Relaxed structures: In0.375Al0.0625Ga0.5625P/GaAs0.9375P0.0625 on GaAs0.9375P0.0625(001)

Each layer is strained to the substrate's lattice, and an alloy is one quasirandom cell.

Bulk In0.375Al0.0625Ga0.5625P, strained in its (001) plane (1 Al, 9 Ga, 6 In and 16 P atoms), relaxed in r2SCAN+rVV10:
32
Lattice="7.9733 0 0 0 7.9733 0 0 0 11.1526" pbc="T T T"
In 4.042 0 0.647
In 7.934 0.002 0.647
In 4.03 3.986 0.645
Ga 7.93 3.988 0.64
P 1.884 3.987 1.968
P 2.002 0.001 2.09
P 6.09 3.988 2.154
P 5.989 0.001 2.275
In 1.96 2.034 3.539
In 1.96 5.941 3.539
Ga 6.021 5.946 3.55
Ga 6.021 2.029 3.551
P 4.082 2.104 4.906
P 4.083 5.872 4.905
P 7.883 1.994 5.019
P 7.882 5.979 5.017
In 4.009 0 6.321
Ga 4.025 3.989 6.316
Ga 7.94 3.988 6.327
Ga 7.931 7.971 6.336
P 1.994 3.983 7.619
P 5.982 3.987 7.668
P 1.88 7.971 7.724
P 6.078 0 7.771
Al 1.96 2.022 9.005
Ga 6.012 2.026 9.011
Ga 1.955 5.943 9.002
Ga 6.007 5.947 9.01
P 3.997 1.992 10.251
P 3.994 5.979 10.255
P 7.958 2.1 10.365
P 7.953 5.877 10.368

A superlattice of the two layers (1 Al, 23 As, 36 Ga, 11 In and 25 P atoms), relaxed in r2SCAN:
96
Lattice="7.9733 0 0 0 7.9733 0 0 0 33.6357" pbc="T T T"
In 4.054 0 0.731
In 7.924 0.009 0.715
In 4.041 3.985 0.722
Ga 7.923 3.981 0.678
P 1.877 3.983 2.004
P 1.999 0.002 2.141
P 6.102 3.984 2.213
P 5.995 0.002 2.349
In 1.957 2.036 3.58
Ga 6.026 2.031 3.609
In 1.955 5.936 3.575
Ga 6.027 5.942 3.604
P 4.08 2.105 4.942
P 4.08 5.868 4.937
P 7.888 1.994 5.061
P 7.887 5.977 5.057
Ga 4.023 3.989 6.342
In 4.007 7.971 6.345
Ga 7.943 3.987 6.356
Ga 7.935 7.97 6.365
P 1.994 3.982 7.635
P 5.983 3.986 7.681
P 1.879 7.971 7.746
P 6.079 7.972 7.788
Al 1.958 2.025 9.011
Ga 6.014 2.028 9.016
Ga 1.952 5.939 9.007
Ga 6.009 5.943 9.015
P 3.995 1.995 10.239
P 3.992 5.976 10.243
P 7.959 2.11 10.366
P 7.953 5.868 10.37
In 7.935 0.003 11.773
In 4.025 3.986 11.776
Ga 7.93 3.988 11.805
In 4.039 7.972 11.769
P 1.898 3.988 13.118
P 2.002 0.002 13.203
P 6.066 3.989 13.295
P 5.986 0.001 13.379
In 1.98 2.018 14.663
Ga 6.001 2.012 14.661
In 1.978 5.958 14.661
Ga 6.002 5.965 14.661
P 4.091 2.014 16.056
P 7.875 1.999 16.092
P 4.09 5.962 16.057
P 7.875 5.976 16.094
Ga 4.036 0.001 17.346
Ga 7.93 0.002 17.38
Ga 4.037 3.987 17.376
Ga 7.929 3.986 17.393
As 2.002 0.002 18.723
As 1.998 3.986 18.737
As 5.975 0.002 18.819
As 5.979 3.986 18.835
Ga 1.996 5.983 20.145
Ga 1.993 1.992 20.152
Ga 5.983 1.991 20.218
Ga 5.979 5.984 20.211
As 0.017 1.992 21.601
As 3.971 1.992 21.582
As 0.017 5.982 21.581
As 3.971 5.982 21.58
Ga 3.978 0 22.982
Ga 0.009 3.998 23.001
Ga 3.978 3.988 22.98
Ga 0.009 7.963 23.001
As 2.006 3.997 24.403
As 5.968 3.997 24.39
As 2.004 7.964 24.4
As 5.97 7.964 24.387
Ga 2 1.991 25.782
Ga 5.973 1.991 25.779
Ga 2.044 5.983 25.82
Ga 5.93 5.983 25.817
As 0.002 1.992 27.171
As 3.984 1.985 27.191
As 0.003 5.981 27.168
P 3.984 5.988 27.187
Ga 3.98 4.034 28.535
Ga 0.006 3.99 28.565
Ga 3.98 7.925 28.571
Ga 0.006 7.97 28.569
As 5.973 3.997 29.933
As 1.999 3.997 29.968
As 1.98 7.963 29.999
As 5.991 7.964 29.964
Ga 5.984 2.008 31.338
Ga 1.985 2.008 31.39
Ga 1.97 5.965 31.412
Ga 5.996 5.966 31.359
As 4.012 1.991 32.731
As 4.01 5.982 32.735
As 7.943 2.076 32.789
As 7.941 5.899 32.816
